Relaxed structures: Ni2In3 with Cu on 1 of 8 Ni sites and Sb on 4 of 12 In sites

The cell and atoms relaxed within their starting symmetry. The learned potential PET-MAD chose the sites of any additives.

The crystal (CuIn8Ni7Sb4), relaxed in r2SCAN:
20
Lattice="7.0667 0.1083 -0.0859 2.8521 6.4524 -0.086 2.8043 1.8548 8.1291" pbc="T T T"
Ni 4.944 1.753 0.253
In 2.841 3.463 0.747
Sb 2.939 0.412 1.285
Ni 7.851 2.099 1.581
In 5.594 3.646 1.998
Ni 3.847 5.587 2.154
In 8.595 7.072 2.552
Sb 8.384 4.058 3.326
Ni 6.43 5.818 3.546
In 11.272 7.445 3.968
Ni 6.338 2.662 4.345
In 4.177 4.319 4.573
Sb 4.27 1.3 5.35
Ni 9.198 3.064 5.643
In 6.91 4.632 6.062
Cu 4.813 6.211 6.435
In 7.01 1.626 6.714
Sb 9.81 4.97 7.377
Ni 7.814 6.686 7.7
In 12.661 8.367 7.943
